Relaxed point defects in VCu3S2Se2 (Cmm2)

Each is one defect in a periodic cell, named by the atoms that it adds and removes. Nearby atoms may have rearranged, and its site needn't be the most stable one. Unless it was free, the lattice is the bulk crystal's, which may come from another functional.

V in place of one S atom (Cu18S11Se12V7, charge -2, atomic moments summing to 2.6 μB), loosely relaxed in r2SCAN:
48
Lattice="7.8862 0 5.4743 7.8862 0 -5.4743 -3.9431 11.4232 0" pbc="T T T"
Cu 5.964 5.762 -5.381
V 7.915 0.005 -5.218
S 5.762 3.819 -4.219
S 6.187 7.701 -4.179
V 5.307 11.414 -2.996
Cu 3.953 3.738 -2.816
Cu 8.026 7.585 -2.841
Cu 2.616 11.354 -2.245
Se 8.046 1.847 -1.556
Se 4.123 9.54 -1.556
Se 11.919 1.922 -1.447
Se 0.01 5.713 -1.371
Se 3.947 5.693 -1.404
Se 7.955 5.661 -1.414
Se 7.981 9.521 -1.432
Se 3.9 1.819 -1.32
Se -0.04 9.602 -1.345
Cu 5.953 1.822 -0.085
V 11.885 3.836 -0.068
V 7.931 7.595 -0.073
V 0.045 7.656 -0.052
Cu 2.007 9.596 -0.109
Cu 10.017 1.859 0.02
Cu 13.856 1.949 -0.023
V 3.975 3.772 -0.045
Cu 1.998 5.689 0.032
Cu 5.953 5.692 -0.044
Cu 9.905 5.715 0.011
Cu 9.904 9.484 0.002
Cu 6.08 9.561 0.042
V 4.077 11.411 0.008
Cu -1.906 9.753 0.347
Cu 2.029 1.701 0.356
S 13.686 0.013 1.184
S 5.825 3.766 1.166
S 10.076 3.784 1.198
S 6.118 7.612 1.184
S 1.895 7.662 1.163
S 9.834 0.004 1.341
S 2.228 3.77 1.292
S 9.691 7.603 1.253
S 2.244 11.417 1.296
Cu 4.068 3.879 2.645
Cu 7.977 0.002 2.737
Cu 7.872 7.661 2.658
Se 4.018 5.791 4.107
Se 8.009 1.915 4.228
Se 4.056 9.516 4.235

V in place of one Se atom (Cu18S12Se11V7, charge +1, atomic moments summing to 3.2 μB), loosely relaxed in r2SCAN:
48
Lattice="7.8862 0 5.4743 7.8862 0 -5.4743 -3.9431 11.4232 0" pbc="T T T"
Cu 5.932 5.697 -5.423
S 6.106 0.005 -4.181
S 9.674 0.035 -4.162
S 5.764 3.786 -4.199
S 6.105 7.602 -4.199
Cu 7.881 0.113 -2.759
Cu 3.96 3.791 -2.799
Cu 7.91 7.555 -2.804
Se 3.965 1.862 -1.353
Se 11.802 1.871 -1.362
V 7.689 2.463 -1.37
Se 7.913 5.59 -1.377
Se 3.94 5.73 -1.377
Se 0.004 9.536 -1.354
Se 3.955 9.538 -1.389
Se 7.908 9.483 -1.371
Se 11.849 5.727 -1.349
V 0.01 0.001 -0.005
Cu 1.969 1.91 0.044
Cu 13.801 1.882 0.039
V 3.943 3.819 -0.033
V 11.844 3.8 -0.019
Cu 1.973 5.708 0.03
Cu 5.921 5.692 0.002
Cu 9.879 5.698 0.048
V 0.009 7.603 -0.022
V 7.902 7.567 -0.027
Cu 1.985 9.483 0.023
Cu 5.937 9.487 0.019
Cu 9.867 9.507 0.049
V 3.946 11.408 -0.009
Cu 9.895 1.897 0.079
Cu -1.945 9.537 0.091
Cu 5.682 1.811 0.278
S 6.101 7.584 1.242
S 5.748 11.401 1.242
S 2.149 3.815 1.261
S 5.753 3.808 1.265
S 10.04 3.795 1.269
S 1.814 7.596 1.259
S 9.683 7.598 1.267
S 2.182 11.338 1.311
Cu 3.943 3.809 2.673
Cu 7.881 7.608 2.672
Cu 3.993 11.396 2.697
Se 7.891 1.916 4.113
Se 7.888 5.676 4.111
Se 3.975 9.492 4.152

V in place of one Se atom (Cu18S12Se11V7, charge -1, atomic moments summing to 1.7 μB), loosely relaxed in r2SCAN:
48
Lattice="7.8862 0 5.4743 7.8862 0 -5.4743 -3.9431 11.4232 0" pbc="T T T"
Cu 5.92 5.723 -5.425
S 6.103 0.025 -4.189
S 9.668 0.028 -4.183
S 5.762 3.815 -4.189
S 6.09 7.628 -4.199
Cu 7.888 0.039 -2.78
Cu 3.937 3.834 -2.798
Cu 7.895 7.58 -2.797
V 7.923 2.365 -1.608
Se 3.981 1.913 -1.351
Se 7.888 5.612 -1.372
Se -0.004 5.696 -1.363
Se 3.942 9.483 -1.373
Se 7.879 9.512 -1.352
Se 11.789 1.9 -1.349
Se 3.919 5.757 -1.345
Se -0.001 9.548 -1.343
V 7.896 0.122 -0.11
Cu 1.971 1.912 0.045
Cu 5.929 1.926 0.043
Cu 13.803 1.911 0.044
V 3.927 3.826 -0.008
V 11.842 3.823 -0.012
Cu 5.906 5.713 0.035
Cu 9.865 5.714 0.038
V 0.001 7.623 -0.017
V 7.887 7.584 -0.029
Cu 9.851 9.53 0.045
Cu 9.872 1.912 0.079
Cu 1.954 5.713 0.058
Cu -1.974 9.536 0.053
Cu 1.986 9.528 0.054
Cu 5.898 9.515 0.05
S 5.744 3.811 1.249
S 6.075 0.009 1.281
S 2.119 3.809 1.294
S 10.029 3.816 1.255
S 1.795 7.623 1.265
S 6.095 7.613 1.252
S 9.68 7.616 1.261
S 5.77 11.414 1.288
Cu 3.95 3.82 2.677
Cu 7.88 7.631 2.673
Cu 3.947 11.415 2.666
Se 7.888 1.928 4.107
Se 3.958 5.751 4.119
Se 3.943 9.505 4.124
V 7.887 0.004 5.452

V in place of one Se atom (Cu18S12Se11V7, charge +2, atomic moments summing to 2.5 μB), loosely relaxed in r2SCAN:
48
Lattice="7.8862 0 5.4743 7.8862 0 -5.4743 -3.9431 11.4232 0" pbc="T T T"
Cu 5.966 5.726 -5.379
S 9.719 0.025 -4.128
S 6.107 0.069 -4.126
S 5.803 3.791 -4.147
S 6.122 7.606 -4.137
Cu 3.932 3.833 -2.785
Cu 7.946 7.617 -2.754
Cu 4.026 11.309 -2.738
V 6.337 1.972 -2.499
Se 3.959 1.857 -1.383
Se 11.88 1.897 -1.366
Se 0.015 5.676 -1.331
Se 7.961 5.679 -1.35
Se 3.974 5.754 -1.346
Se 3.933 9.424 -1.3
Se -0.023 9.525 -1.321
Se 7.92 9.548 -1.323
V 0.058 0.044 0.023
Cu 13.851 1.916 0.004
V 4.005 3.839 -0.021
V 11.868 3.825 -0.023
Cu 1.992 5.707 0.042
Cu 5.973 5.714 0.008
Cu 9.926 5.75 0.05
V 0.016 7.599 0.019
V 7.927 7.611 0.005
Cu 5.943 9.484 0.046
V 3.883 11.32 -0.006
Cu 1.973 1.932 0.145
Cu -1.957 9.517 0.145
Cu 1.934 9.478 0.063
Cu 9.877 9.541 0.094
Cu 5.837 1.839 0.156
Cu 10.143 1.862 0.227
S 5.829 3.798 1.226
S 5.696 11.416 1.228
S 2.24 3.84 1.291
S 10.063 3.831 1.253
S 1.824 7.593 1.289
S 6.116 7.589 1.272
S 9.714 7.628 1.306
S 2.142 11.37 1.302
Cu 7.884 0.007 2.708
Cu 4.065 3.836 2.676
Cu 7.892 7.599 2.696
Se 7.96 1.947 4.128
Se 4.028 5.744 4.148
Se 3.962 9.542 4.201

V in place of one Se atom (Cu18S12Se11V7, charge -2, atomic moments summing to 0.8 μB), loosely relaxed in r2SCAN:
48
Lattice="7.8862 0 5.4743 7.8862 0 -5.4743 -3.9431 11.4232 0" pbc="T T T"
Cu 5.949 5.718 -5.416
S 6.103 0.021 -4.188
S 9.664 0.032 -4.186
S 5.779 3.802 -4.173
S 6.092 7.623 -4.209
Cu 7.889 0.051 -2.779
Cu 3.946 3.831 -2.791
Cu 7.89 7.586 -2.801
V 8.097 2.378 -1.59
Se 3.994 1.912 -1.352
Se 11.747 1.878 -1.367
Se 7.878 5.627 -1.369
Se 0 5.701 -1.366
Se 3.925 9.459 -1.402
Se 7.87 9.52 -1.358
Se 3.924 5.756 -1.342
Se -0.004 9.562 -1.348
V 7.895 0.108 -0.118
Cu 1.969 1.91 0.029
Cu 13.819 1.889 0.041
Cu 5.992 1.965 -0.012
V 3.924 3.821 -0.004
V 11.82 3.826 -0.014
Cu 5.902 5.715 0.042
Cu 9.842 5.741 0.04
V 0.002 7.63 -0.023
V 7.875 7.596 -0.026
Cu 1.98 9.535 0.046
Cu 5.874 9.5 0.023
Cu 1.954 5.716 0.058
Cu -1.977 9.535 0.053
Cu 9.842 9.535 0.052
Cu 9.933 1.872 0.213
S 6.057 0.034 1.249
S 2.108 3.804 1.287
S 5.741 3.811 1.251
S 10.008 3.844 1.303
S 1.796 7.633 1.261
S 6.08 7.616 1.254
S 9.665 7.626 1.265
S 5.747 11.37 1.305
Cu 3.936 3.819 2.674
Cu 7.872 7.643 2.675
Cu 3.904 11.397 2.659
Se 7.879 1.911 4.097
Se 3.963 5.767 4.102
Se 3.931 9.489 4.122
V 3.939 11.415 5.448

V in place of one Cu atom (Cu17S12Se12V7, charge +1, atomic moments summing to 2.6 μB), loosely relaxed in r2SCAN:
48
Lattice="7.8862 0 5.4743 7.8862 0 -5.4743 -3.9431 11.4232 0" pbc="T T T"
Cu 5.916 5.712 -5.433
S 9.673 0.008 -4.23
S 5.743 3.816 -4.197
S 6.09 7.607 -4.198
V 7.88 0 -2.778
Cu 3.939 3.792 -2.794
Cu 7.893 7.629 -2.795
Se 0.003 5.694 -1.351
Se 3.944 5.727 -1.36
Se 7.887 5.695 -1.36
Se 11.829 5.729 -1.35
Se 3.93 1.869 -1.341
Se 7.886 1.942 -1.296
Se 11.847 1.87 -1.349
Se 3.949 9.481 -1.298
Se -0.015 9.555 -1.349
Se 7.903 9.551 -1.34
Cu 1.949 1.945 0.038
Cu 13.822 1.931 0.046
V 3.943 3.814 -0.014
V 11.834 3.808 -0.016
Cu 1.976 5.72 0.044
Cu 5.916 5.712 0.036
Cu 9.855 5.701 0.044
V 0.002 7.615 -0.016
V 7.892 7.607 -0.014
Cu -1.989 9.493 0.047
Cu 9.886 9.474 0.036
V 7.89 -0.001 0.095
Cu 5.869 1.885 0.085
Cu 9.908 1.872 0.073
Cu 5.964 9.537 0.086
Cu 1.928 9.551 0.07
S 10.039 11.414 1.236
S 6.069 0.003 1.33
S 2.146 3.826 1.278
S 5.742 3.813 1.27
S 10.034 3.797 1.266
S 1.8 7.625 1.266
S 6.091 7.609 1.269
S 9.687 7.596 1.279
S 5.767 11.419 1.332
Cu 7.889 -0.001 2.691
Cu 3.951 3.803 2.681
Cu 7.88 7.62 2.681
Se 7.884 1.954 4.079
Se 3.95 9.467 4.078
V 7.888 -0.001 5.345

V in place of one Cu atom (Cu35S24Se24V13, charge +2), relaxed in r2SCAN:
96
Lattice="0 7.6155 10.9486 0 -7.6155 10.9486 11.8293 3.8077 -5.4743" pbc="T T T"
Se 7.846 1.927 -1.342
Cu 9.815 1.921 0.034
Cu 9.822 5.695 0.043
Cu 5.887 1.889 0.081
S 6.102 -0.014 1.307
S 9.691 0.012 1.264
S 5.734 3.806 1.294
S 10.042 3.806 1.283
S 1.811 0.004 1.354
V -0.001 -0.007 2.7
Cu 7.912 0.009 2.702
Cu 3.948 3.83 2.705
Se 0 -1.945 4.084
Se 3.984 -1.881 4.133
Se 0 1.937 4.079
Se 3.965 1.885 4.127
Se 7.885 1.927 4.147
Se 7.885 5.694 4.136
Se 7.926 -1.918 4.158
Cu 2.014 -1.889 5.51
V 0 0 5.515
V 7.896 0.01 5.489
Cu 2.008 1.887 5.517
Cu 5.919 1.901 5.548
Cu 9.867 1.91 5.523
V 3.943 3.812 5.471
Cu 5.919 5.703 5.536
Cu 9.856 5.699 5.527
V 7.89 7.605 5.484
Cu 5.945 -1.92 5.554
Cu 9.885 -1.874 5.59
Cu 9.879 9.495 5.579
S 2.14 -3.797 6.74
S 2.13 3.796 6.745
S 5.729 -3.821 6.782
S 10.018 -3.806 6.829
S 1.788 -0.002 6.757
S 6.099 -0.003 6.768
S 9.695 0.033 6.784
S 5.723 3.808 6.773
S 10.036 3.806 6.762
S 6.093 7.607 6.762
S 9.689 7.589 6.778
Cu 3.919 -3.797 8.176
Cu 0.001 0.014 8.183
Cu 7.888 0.023 8.179
Cu 3.917 3.814 8.172
Cu 7.879 7.613 8.171
Se 0 -5.695 9.622
Se 3.907 -5.725 9.633
Se 0.001 -1.924 9.601
Se 3.946 -1.879 9.623
Se 7.864 -1.922 9.602
Se 0 1.934 9.615
Se 3.945 1.885 9.61
Se 7.883 1.932 9.62
Se 0.001 5.699 9.62
Se 3.915 5.733 9.631
Se 7.872 5.691 9.609
V 7.886 0.005 10.947
V 7.876 7.609 10.944
V 3.936 -3.796 10.964
Cu 1.964 -1.898 10.999
Cu 5.911 -1.904 11.025
V 0.001 0.001 10.951
Cu 1.974 1.892 11.001
Cu 5.911 1.895 11.011
Cu 9.864 1.899 11.002
V 3.94 3.797 10.957
Cu 5.904 5.705 11.013
Cu 9.85 5.706 11
Cu 1.945 -5.679 11.063
Cu 1.953 5.689 11.053
S 1.794 -0.001 12.236
S 6.107 0.003 12.249
S 9.7 -0.011 12.22
S 5.737 3.801 12.234
S 10.031 3.806 12.235
S 2.138 -3.775 12.26
S 2.142 3.782 12.253
Cu 0.001 0.013 13.642
Cu 7.913 0.01 13.647
Cu 3.953 3.806 13.646
Se 0 -1.914 15.074
Se 3.947 -1.877 15.094
Se 0.001 1.924 15.085
Se 3.96 1.884 15.084
Se 7.914 1.927 15.108
V 0.001 0.001 16.419
V 3.955 3.802 16.419
Cu 1.965 -1.909 16.476
Cu 1.982 1.898 16.474
Cu 5.926 1.896 16.491
S 1.8 -0.002 17.708
Cu 0.002 0.005 19.108
V 0 0.001 21.86
